Relaxed structures from a DFT study of HfCp(NMe2)3 adsorbed on bare α-MoO3(010)

They can include metastable forms and reference structures, such as a clean host or a free molecule. Learned potentials proposed many of the starting structures, and made any amorphous part.

A slab (C11H23HfMo18N3O54), relaxed in r2SCAN+rVV10 with the first 27 atoms held:
110
Lattice="11.0355 0 0 0 11.7096 0 0 0 30" pbc="T T F"
O 2.753 3.767 5
O 6.432 3.767 5
O 10.111 3.767 5
O 2.753 7.671 5
O 6.432 7.671 5
O 10.111 7.671 5
O 2.753 11.574 5
O 6.432 11.574 5
O 10.111 11.574 5
Mo 2.754 3.602 6.657
Mo 6.432 3.602 6.657
Mo 10.111 3.602 6.657
Mo 2.754 7.505 6.657
Mo 6.432 7.505 6.657
Mo 10.111 7.505 6.657
Mo 2.754 11.409 6.657
Mo 6.432 11.409 6.657
Mo 10.111 11.409 6.657
O 2.754 1.868 6.876
O 6.432 1.868 6.876
O 10.111 1.868 6.876
O 2.754 5.771 6.876
O 6.432 5.771 6.876
O 10.111 5.771 6.876
O 2.754 9.674 6.876
O 6.432 9.674 6.876
O 10.111 9.674 6.876
O 0.915 3.895 7.194
O 4.593 3.899 7.197
O 8.271 3.896 7.196
O 0.915 7.798 7.197
O 4.593 7.798 7.196
O 8.272 7.799 7.199
O 0.914 11.703 7.196
O 4.593 11.704 7.194
O 8.271 11.702 7.197
O 2.751 0.006 9.023
O 6.432 0.005 9.027
O 10.108 0.003 9.025
O 2.752 3.913 9.027
O 6.431 3.907 9.029
O 10.111 3.908 9.021
O 2.76 7.808 9.029
O 6.431 7.812 9.013
O 10.11 7.814 9.024
O 4.591 2.021 9.339
O 4.592 9.83 9.347
O 0.913 2.017 9.368
O 8.271 2.017 9.351
O 0.911 5.922 9.353
O 4.601 5.921 9.38
O 8.27 5.917 9.352
O 0.916 9.819 9.35
O 8.268 9.825 9.365
Mo 0.912 0.267 9.57
Mo 4.589 0.276 9.56
Mo 8.271 0.271 9.568
Mo 0.912 4.173 9.573
Mo 4.59 4.17 9.57
Mo 8.272 4.17 9.564
Mo 0.918 8.071 9.566
Mo 4.596 8.084 9.563
Mo 8.27 8.075 9.552
O 0.908 0.099 11.233
O 4.578 0.131 11.227
O 8.275 0.121 11.236
O 0.905 4.032 11.238
O 4.583 3.997 11.234
O 8.284 4.01 11.23
O 0.919 7.926 11.234
O 4.614 7.947 11.233
O 8.263 7.899 11.218
H 6.238 5.937 12.127
H 9.802 9.474 12.418
H 6.685 9.376 12.817
H 10.111 7 12.857
H 7.768 5.911 13.006
C 6.688 5.829 13.125
H 5.115 10.125 13.118
H 6.589 11.116 13.121
H 4.21 6.788 13.277
C 6.172 10.144 13.409
H 6.443 4.813 13.468
C 9.64 9.592 13.499
H 8.969 10.439 13.646
C 9.98 7.256 13.917
H 10.617 9.835 13.941
N 6.176 6.837 14.018
N 9.089 8.385 14.073
C 4.753 6.715 14.228
H 10.979 7.47 14.324
H 9.59 6.369 14.426
H 4.498 5.74 14.671
N 6.329 9.905 14.842
H 4.388 7.506 14.888
Hf 7.339 8.169 15.098
H 6.151 0.221 15.368
H 4.638 11.025 15.393
C 5.712 10.954 15.613
H 8.577 5.761 16.691
H 5.834 10.781 16.681
H 5.933 6.062 17.019
C 8.074 6.679 16.958
C 6.677 6.835 17.139
H 9.748 8.139 17.134
C 8.691 7.929 17.2
C 6.43 8.183 17.476
C 7.673 8.863 17.506
H 5.46 8.621 17.659
H 7.823 9.909 17.725

A slab (C11H23HfMo18N3O54), relaxed in r2SCAN+rVV10 with the first 27 atoms held:
110
Lattice="11.0355 0 0 0 11.7096 0 0 0 30" pbc="T T F"
O 2.753 3.767 5
O 6.432 3.767 5
O 10.111 3.767 5
O 2.753 7.671 5
O 6.432 7.671 5
O 10.111 7.671 5
O 2.753 11.574 5
O 6.432 11.574 5
O 10.111 11.574 5
Mo 2.754 3.602 6.657
Mo 6.432 3.602 6.657
Mo 10.111 3.602 6.657
Mo 2.754 7.505 6.657
Mo 6.432 7.505 6.657
Mo 10.111 7.505 6.657
Mo 2.754 11.409 6.657
Mo 6.432 11.409 6.657
Mo 10.111 11.409 6.657
O 2.754 1.868 6.876
O 6.432 1.868 6.876
O 10.111 1.868 6.876
O 2.754 5.771 6.876
O 6.432 5.771 6.876
O 10.111 5.771 6.876
O 2.754 9.674 6.876
O 6.432 9.674 6.876
O 10.111 9.674 6.876
O 0.914 3.878 7.185
O 4.596 3.897 7.183
O 8.274 3.891 7.19
O 0.912 7.824 7.19
O 4.59 7.803 7.186
O 8.273 7.802 7.197
O 4.583 11.691 7.206
O 8.279 11.687 7.199
O 0.917 11.701 7.253
O 6.435 0.025 9.007
O 2.746 3.902 8.979
O 6.431 3.903 9.028
O 10.138 3.9 9.018
O 2.757 7.835 8.998
O 6.42 7.827 8.979
O 10.109 7.835 9.019
O 2.72 0.002 9.113
O 10.137 11.699 9.082
O 0.917 5.949 9.157
O 4.569 2.015 9.306
O 8.297 2.005 9.325
O 4.581 5.902 9.342
O 8.282 5.884 9.314
O 4.586 9.828 9.419
O 0.911 1.992 9.534
Mo 0.932 4.231 9.508
Mo 0.915 8.032 9.547
O 0.919 9.809 9.51
O 8.269 9.81 9.452
Mo 8.263 0.243 9.589
Mo 4.604 0.262 9.57
Mo 4.596 4.144 9.555
Mo 8.28 4.127 9.56
Mo 8.253 8.024 9.551
Mo 4.594 8.052 9.559
Mo 0.904 0.244 9.662
O 4.709 0.2 11.24
O 4.562 3.986 11.221
O 8.292 3.998 11.228
O 0.998 4.272 11.178
O 0.938 7.712 11.194
O 4.625 7.849 11.219
O 8.171 7.768 11.201
O 8.202 0.191 11.262
O 0.832 0.076 11.399
H 10.648 9.735 11.737
H 10.621 2.526 11.937
H 2.072 9.636 12.015
H 8.908 9.738 12.067
H 3.822 9.946 12.096
C 9.899 9.652 12.523
C 2.9 9.87 12.682
H 2.082 2.866 12.889
C 10.936 2.407 12.96
H 9.966 8.644 12.956
H 3.042 9.012 13.36
N 2.654 11.077 13.419
C 1.214 2.578 13.462
N 10.074 10.672 13.524
H 4.669 11.605 13.607
Hf 0.701 0.153 13.676
H 9.039 1.823 13.941
H 8.026 10.876 13.943
C 10.094 2.036 14.026
C 3.783 11.444 14.233
C 8.971 10.651 14.457
H 0.825 9.084 14.553
H 3.584 0.645 14.798
C 1.185 2.289 14.845
H 8.866 9.652 14.907
H 4.031 10.64 14.947
C 10.886 1.948 15.193
H 9.117 11.369 15.264
H 2.027 2.346 15.517
C 1.103 9.475 15.532
N 1.041 10.918 15.571
H 2.114 9.113 15.777
H 10.533 1.678 16.177
H 0.419 9.036 16.274
H 1.412 0.757 16.943
C 1.48 11.386 16.856
H 2.527 11.092 17.043
H 0.889 10.932 17.666

A slab (C11H23HfMo18N3O54), relaxed in r2SCAN+rVV10 with the first 27 atoms held:
110
Lattice="11.0355 0 0 0 11.7096 0 0 0 30" pbc="T T F"
O 2.753 3.767 5
O 6.432 3.767 5
O 10.111 3.767 5
O 2.753 7.671 5
O 6.432 7.671 5
O 10.111 7.671 5
O 2.753 11.574 5
O 6.432 11.574 5
O 10.111 11.574 5
Mo 2.754 3.602 6.657
Mo 6.432 3.602 6.657
Mo 10.111 3.602 6.657
Mo 2.754 7.505 6.657
Mo 6.432 7.505 6.657
Mo 10.111 7.505 6.657
Mo 2.754 11.409 6.657
Mo 6.432 11.409 6.657
Mo 10.111 11.409 6.657
O 2.754 1.868 6.876
O 6.432 1.868 6.876
O 10.111 1.868 6.876
O 2.754 5.771 6.876
O 6.432 5.771 6.876
O 10.111 5.771 6.876
O 2.754 9.674 6.876
O 6.432 9.674 6.876
O 10.111 9.674 6.876
O 0.914 3.897 7.196
O 4.593 3.895 7.194
O 8.272 3.898 7.196
O 0.916 7.799 7.2
O 4.593 7.799 7.197
O 8.272 7.799 7.196
O 0.914 11.701 7.197
O 4.593 11.703 7.195
O 8.272 11.703 7.196
O 2.752 0.003 9.023
O 6.43 0.006 9.024
O 10.11 0.006 9.028
O 2.754 3.908 9.021
O 6.431 3.912 9.03
O 10.111 3.907 9.027
O 2.754 7.814 9.027
O 6.439 7.809 9.025
O 10.111 7.813 9.014
O 0.914 2.018 9.346
O 8.27 2.022 9.343
O 4.594 9.82 9.348
O 4.592 2.017 9.37
O 0.913 5.918 9.355
O 4.591 5.923 9.353
O 8.278 5.921 9.371
O 0.912 9.825 9.366
O 8.271 9.828 9.353
Mo 0.915 0.272 9.565
Mo 4.591 0.267 9.571
Mo 8.268 0.276 9.562
Mo 0.916 4.169 9.563
Mo 4.591 4.173 9.573
Mo 8.27 4.171 9.571
Mo 0.914 8.075 9.553
Mo 4.599 8.072 9.564
Mo 8.275 8.081 9.563
O 0.924 0.127 11.234
O 4.584 0.097 11.234
O 8.257 0.132 11.228
O 0.926 4.006 11.228
O 4.583 4.033 11.238
O 8.27 4.007 11.236
O 0.905 7.9 11.22
O 4.61 7.927 11.232
O 8.29 7.936 11.233
H 9.986 5.926 12.179
H 2.509 9.496 12.359
H 2.821 7.012 12.834
H 10.453 9.367 12.798
H 0.497 5.904 13.027
H 8.86 10.074 13.088
H 10.303 11.109 13.069
C 10.456 5.828 13.168
H 7.99 6.823 13.346
C 2.37 9.625 13.441
C 9.916 10.13 13.376
H 10.212 4.818 13.529
H 1.703 10.474 13.592
C 2.714 7.293 13.889
H 3.355 9.871 13.861
N 1.829 8.426 14.04
N 9.966 6.85 14.06
C 8.545 6.741 14.289
H 3.722 7.513 14.268
H 2.334 6.417 14.427
H 8.287 5.767 14.732
N 10.084 9.924 14.813
H 8.197 7.533 14.957
Hf 0.097 8.215 15.095
H 9.842 0.244 15.3
H 8.359 11.002 15.344
C 9.435 10.967 15.565
H 9.563 10.819 16.636
H 1.423 5.885 16.732
C 0.896 6.795 16.982
H 9.81 6.118 17.082
H 2.529 8.305 17.107
C 10.532 6.915 17.174
C 1.48 8.067 17.188
C 10.25 8.264 17.48
C 0.439 8.979 17.481
H 9.271 8.679 17.662
H 0.561 10.035 17.671

A slab (C11H23HfMo18N3O54), relaxed in r2SCAN+rVV10 with the first 27 atoms held:
110
Lattice="11.0355 0 0 0 11.7096 0 0 0 30" pbc="T T F"
O 2.753 3.767 5
O 6.432 3.767 5
O 10.111 3.767 5
O 2.753 7.671 5
O 6.432 7.671 5
O 10.111 7.671 5
O 2.753 11.574 5
O 6.432 11.574 5
O 10.111 11.574 5
Mo 2.754 3.602 6.657
Mo 6.432 3.602 6.657
Mo 10.111 3.602 6.657
Mo 2.754 7.505 6.657
Mo 6.432 7.505 6.657
Mo 10.111 7.505 6.657
Mo 2.754 11.409 6.657
Mo 6.432 11.409 6.657
Mo 10.111 11.409 6.657
O 2.754 1.868 6.876
O 6.432 1.868 6.876
O 10.111 1.868 6.876
O 2.754 5.771 6.876
O 6.432 5.771 6.876
O 10.111 5.771 6.876
O 2.754 9.674 6.876
O 6.432 9.674 6.876
O 10.111 9.674 6.876
O 0.914 3.896 7.195
O 4.595 3.893 7.195
O 8.271 3.897 7.2
O 0.914 7.8 7.196
O 4.593 7.8 7.194
O 8.272 7.799 7.196
O 0.915 11.702 7.195
O 4.593 11.704 7.199
O 8.271 11.703 7.197
O 2.752 0.006 9.033
O 6.434 0.006 9.03
O 10.109 0.003 9.019
O 2.754 3.907 9.01
O 6.432 3.908 9.031
O 10.113 3.907 9.018
O 2.752 7.812 9.03
O 6.436 7.81 9.023
O 10.108 7.811 9.026
O 8.272 2.016 9.344
O 0.913 5.921 9.343
O 4.594 5.923 9.333
O 0.912 2.019 9.354
O 4.595 2.016 9.379
O 8.275 5.919 9.367
O 0.912 9.826 9.366
O 4.595 9.822 9.354
O 8.271 9.827 9.361
Mo 0.911 0.27 9.57
Mo 4.59 0.263 9.574
Mo 8.273 0.27 9.561
Mo 0.918 4.176 9.553
Mo 4.588 4.178 9.562
Mo 8.274 4.17 9.557
Mo 0.912 8.077 9.57
Mo 4.593 8.074 9.567
Mo 8.27 8.079 9.57
O 0.891 0.125 11.236
O 4.594 0.095 11.238
O 8.284 0.126 11.232
O 0.936 4.025 11.221
O 8.285 3.996 11.223
O 4.556 4.053 11.229
O 0.901 7.907 11.233
O 4.603 7.913 11.23
O 8.266 7.922 11.236
H 6.36 1.897 12.069
H 9.617 5.824 12.499
H 0.05 2.528 12.754
H 6.482 3.463 12.876
C 6.257 2.412 13.035
H 7.299 5.621 13.207
H 9.745 0.274 13.308
H 5.201 2.322 13.326
H 6.86 11.574 13.298
H 10.892 4.965 13.37
C 9.956 5.505 13.492
C 10.871 2.144 13.74
C 10.165 0.954 14.034
N 7.125 1.822 14.026
N 8.958 4.681 14.138
H 10.148 6.419 14.072
C 6.789 0.432 14.236
C 7.679 5.375 14.208
H 5.754 0.331 14.593
H 6.918 4.765 14.716
H 7.767 6.312 14.775
Hf 8.731 2.824 14.883
C 0.21 2.746 14.965
H 7.452 11.675 14.967
H 0.753 3.672 15.077
C 10.096 0.827 15.443
H 9.624 0.022 15.988
C 10.769 1.932 16.02
N 8.009 3.217 16.788
H 8.694 5.189 16.927
H 7.266 1.265 17.002
H 10.889 2.122 17.076
C 7.435 2.168 17.594
C 8.239 4.419 17.55
H 6.463 2.471 18.01
H 7.298 4.817 17.96
H 8.083 1.905 18.445
H 8.904 4.232 18.408

A slab (C11H23HfMo18N3O54), relaxed in r2SCAN+rVV10 with the first 27 atoms held:
110
Lattice="11.0355 0 0 0 11.7096 0 0 0 30" pbc="T T F"
O 2.753 3.767 5
O 6.432 3.767 5
O 10.111 3.767 5
O 2.753 7.671 5
O 6.432 7.671 5
O 10.111 7.671 5
O 2.753 11.574 5
O 6.432 11.574 5
O 10.111 11.574 5
Mo 2.754 3.602 6.657
Mo 6.432 3.602 6.657
Mo 10.111 3.602 6.657
Mo 2.754 7.505 6.657
Mo 6.432 7.505 6.657
Mo 10.111 7.505 6.657
Mo 2.754 11.409 6.657
Mo 6.432 11.409 6.657
Mo 10.111 11.409 6.657
O 2.754 1.868 6.876
O 6.432 1.868 6.876
O 10.111 1.868 6.876
O 2.754 5.771 6.876
O 6.432 5.771 6.876
O 10.111 5.771 6.876
O 2.754 9.674 6.876
O 6.432 9.674 6.876
O 10.111 9.674 6.876
O 0.914 3.896 7.197
O 4.594 3.894 7.194
O 8.272 3.898 7.196
O 0.916 7.798 7.201
O 4.593 7.797 7.197
O 8.272 7.799 7.197
O 0.914 11.7 7.198
O 4.592 11.702 7.196
O 8.272 11.702 7.196
O 2.751 0.005 9.024
O 6.432 0.008 9.023
O 10.108 0.008 9.025
O 2.754 3.912 9.02
O 6.434 3.915 9.03
O 10.11 3.908 9.024
O 2.752 7.816 9.027
O 6.44 7.813 9.024
O 10.109 7.815 9.006
O 0.913 2.013 9.347
O 8.271 2.022 9.349
O 4.593 2.011 9.377
O 0.909 5.911 9.359
O 4.593 5.918 9.358
O 8.28 5.918 9.365
O 0.91 9.819 9.373
O 4.595 9.812 9.357
O 8.274 9.824 9.363
Mo 0.914 0.263 9.566
Mo 4.59 0.254 9.575
Mo 8.267 0.272 9.563
Mo 0.917 4.157 9.562
Mo 4.592 4.161 9.576
Mo 8.271 4.165 9.57
Mo 0.913 8.063 9.551
Mo 4.597 8.058 9.569
Mo 8.275 8.073 9.557
O 0.918 0.123 11.236
O 4.582 0.09 11.239
O 8.257 0.13 11.231
O 0.925 3.997 11.23
O 4.583 4.029 11.243
O 8.277 4.016 11.24
O 0.894 7.889 11.221
O 4.603 7.917 11.239
O 8.298 7.917 11.23
H 10.05 5.928 12.093
H 2.492 9.478 12.372
H 10.502 9.314 12.762
H 2.848 7.031 12.917
H 8.878 9.982 12.93
H 0.516 5.88 13.019
H 10.295 11.052 13.017
C 10.471 5.791 13.099
H 7.981 6.747 13.213
C 9.906 10.067 13.297
H 10.205 4.771 13.408
C 2.313 9.634 13.443
H 1.627 10.475 13.546
H 3.276 9.909 13.894
N 9.922 6.776 13.994
C 2.69 7.321 13.963
N 1.772 8.438 14.057
C 8.498 6.636 14.173
H 3.673 7.569 14.386
H 2.305 6.444 14.495
H 8.251 5.636 14.558
N 9.965 9.862 14.746
H 8.116 7.393 14.861
Hf 0.026 8.205 15.056
H 8.171 10.877 15.149
H 9.619 0.17 15.211
C 9.228 10.882 15.448
H 9.285 10.734 16.525
H 1.327 5.888 16.731
H 9.695 6.035 16.964
C 0.761 6.779 16.962
C 10.386 6.855 17.089
C 1.294 8.067 17.199
H 2.338 8.338 17.168
C 10.047 8.19 17.393
C 0.211 8.944 17.45
H 9.048 8.574 17.532
H 0.289 10.002 17.652

A slab (C11H23HfMo18N3O54), relaxed in r2SCAN+rVV10 with the first 27 atoms held:
110
Lattice="11.0355 0 0 0 11.7096 0 0 0 30" pbc="T T F"
O 2.753 3.767 5
O 6.432 3.767 5
O 10.111 3.767 5
O 2.753 7.671 5
O 6.432 7.671 5
O 10.111 7.671 5
O 2.753 11.574 5
O 6.432 11.574 5
O 10.111 11.574 5
Mo 2.754 3.602 6.657
Mo 6.432 3.602 6.657
Mo 10.111 3.602 6.657
Mo 2.754 7.505 6.657
Mo 6.432 7.505 6.657
Mo 10.111 7.505 6.657
Mo 2.754 11.409 6.657
Mo 6.432 11.409 6.657
Mo 10.111 11.409 6.657
O 2.754 1.868 6.876
O 6.432 1.868 6.876
O 10.111 1.868 6.876
O 2.754 5.771 6.876
O 6.432 5.771 6.876
O 10.111 5.771 6.876
O 2.754 9.674 6.876
O 6.432 9.674 6.876
O 10.111 9.674 6.876
O 0.914 3.895 7.193
O 4.595 3.892 7.196
O 8.271 3.896 7.203
O 0.914 7.8 7.196
O 4.593 7.8 7.194
O 8.272 7.797 7.197
O 0.915 11.701 7.196
O 4.593 11.703 7.2
O 8.271 11.701 7.198
O 2.752 0.011 9.036
O 6.434 0.01 9.024
O 10.108 0.008 9.02
O 2.753 3.912 9.004
O 6.432 3.912 9.03
O 10.114 3.91 9.012
O 2.751 7.817 9.029
O 6.436 7.814 9.021
O 10.107 7.815 9.024
O 8.27 2.009 9.344
O 0.912 5.916 9.347
O 4.593 5.92 9.335
O 0.912 2.015 9.357
O 4.596 2.011 9.387
O 8.275 5.912 9.378
O 0.911 9.823 9.375
O 4.594 9.819 9.36
O 8.272 9.823 9.368
Mo 0.912 0.261 9.574
Mo 4.591 0.251 9.576
Mo 8.272 0.256 9.559
Mo 0.918 4.165 9.552
Mo 4.587 4.168 9.559
Mo 8.276 4.157 9.552
Mo 0.912 8.068 9.573
Mo 4.593 8.063 9.569
Mo 8.27 8.069 9.572
O 0.89 0.126 11.243
O 4.61 0.089 11.244
O 8.272 0.124 11.237
O 0.934 4.019 11.223
O 8.295 3.975 11.222
O 4.551 4.052 11.23
O 0.899 7.901 11.237
O 4.606 7.907 11.234
O 8.264 7.916 11.241
H 6.36 1.893 11.973
H 9.64 5.813 12.438
H 0.062 2.592 12.736
H 6.451 3.461 12.781
C 6.238 2.409 12.934
H 7.308 5.564 13.076
H 9.744 0.332 13.221
H 5.185 2.288 13.217
H 6.862 11.572 13.234
H 10.912 5.033 13.383
C 9.955 5.544 13.453
C 10.866 2.188 13.709
N 7.108 1.823 13.922
C 10.146 0.999 13.969
H 10.092 6.482 14.006
N 8.961 4.707 14.092
C 7.656 5.357 14.095
C 6.775 0.44 14.163
H 5.733 0.351 14.496
H 6.894 4.732 14.588
H 7.686 6.308 14.644
Hf 8.723 2.867 14.833
H 7.428 11.703 14.912
C 0.179 2.769 14.951
H 0.721 3.693 15.089
C 10.056 0.843 15.375
H 9.581 0.023 15.894
C 10.715 1.937 15.985
N 7.893 3.189 16.705
H 8.096 5.274 16.771
H 7.616 1.129 17.027
H 10.82 2.106 17.046
C 7.758 4.449 17.397
C 7.513 2.08 17.551
H 6.714 4.635 17.686
H 6.465 2.168 17.869
H 8.353 4.456 18.323
H 8.128 2.038 18.463

A slab (C11H23HfMo18N3O54), relaxed in r2SCAN+rVV10 with the first 27 atoms held:
110
Lattice="11.0355 0 0 0 11.7096 0 0 0 30" pbc="T T F"
O 2.753 3.767 5
O 6.432 3.767 5
O 10.111 3.767 5
O 2.753 7.671 5
O 6.432 7.671 5
O 10.111 7.671 5
O 2.753 11.574 5
O 6.432 11.574 5
O 10.111 11.574 5
Mo 2.754 3.602 6.657
Mo 6.432 3.602 6.657
Mo 10.111 3.602 6.657
Mo 2.754 7.505 6.657
Mo 6.432 7.505 6.657
Mo 10.111 7.505 6.657
Mo 2.754 11.409 6.657
Mo 6.432 11.409 6.657
Mo 10.111 11.409 6.657
O 2.754 1.868 6.876
O 6.432 1.868 6.876
O 10.111 1.868 6.876
O 2.754 5.771 6.876
O 6.432 5.771 6.876
O 10.111 5.771 6.876
O 2.754 9.674 6.876
O 6.432 9.674 6.876
O 10.111 9.674 6.876
O 0.915 3.881 7.183
O 4.595 3.901 7.183
O 8.273 3.887 7.19
O 0.912 7.825 7.188
O 4.592 7.806 7.182
O 8.274 7.799 7.203
O 0.914 11.704 7.25
O 4.583 11.694 7.202
O 8.28 11.682 7.203
O 6.418 0.021 9.008
O 2.747 3.9 8.978
O 6.418 3.902 9.03
O 10.146 3.895 9.018
O 2.76 7.825 8.987
O 6.409 7.824 8.985
O 10.121 7.837 9.03
O 2.726 0.002 9.087
O 10.149 0 9.103
O 0.925 5.955 9.161
O 4.561 2.025 9.302
O 8.289 1.991 9.331
O 4.572 5.913 9.335
O 8.282 5.864 9.318
O 4.573 9.832 9.412
O 0.931 1.995 9.524
Mo 0.929 4.241 9.504
Mo 0.919 8.05 9.544
O 0.938 9.819 9.485
O 8.265 9.797 9.465
Mo 8.259 0.212 9.607
Mo 4.601 0.284 9.557
Mo 8.279 4.094 9.567
Mo 4.596 4.166 9.55
Mo 8.255 7.995 9.562
Mo 4.595 8.069 9.554
Mo 0.909 0.252 9.658
O 4.675 0.202 11.229
O 4.562 3.998 11.216
O 8.292 3.977 11.235
O 0.981 4.268 11.175
O 0.956 7.739 11.192
O 8.166 7.742 11.209
O 4.615 7.859 11.215
O 8.186 0.187 11.276
O 0.868 0.076 11.392
H 10.496 9.792 11.598
H 10.593 2.53 12.015
H 8.816 9.762 12.148
H 3.696 9.926 12.063
H 1.983 9.542 12.33
C 9.856 9.658 12.469
H 2.107 2.881 12.818
H 9.983 8.628 12.83
C 2.905 9.866 12.817
C 10.972 2.405 13.016
C 1.277 2.587 13.441
H 3.207 9.084 13.528
N 10.164 10.623 13.495
N 2.741 11.141 13.469
H 4.78 11.594 13.503
Hf 0.734 0.14 13.673
H 9.144 1.795 14.112
C 10.199 2.021 14.131
H 8.163 10.84 14.123
C 3.924 11.545 14.183
C 9.149 10.571 14.53
H 3.787 0.81 14.648
H 0.655 9.016 14.666
C 1.333 2.295 14.818
H 9.066 9.556 14.945
H 4.172 10.811 14.966
C 0.027 1.936 15.247
H 2.215 2.36 15.437
H 9.381 11.246 15.356
N 1.167 10.856 15.549
C 1.119 9.409 15.569
H 2.128 8.981 15.662
H 10.775 1.659 16.25
H 0.545 9.059 16.438
C 1.803 11.334 16.749
H 1.835 0.709 16.79
H 2.834 10.956 16.834
H 1.267 10.968 17.637
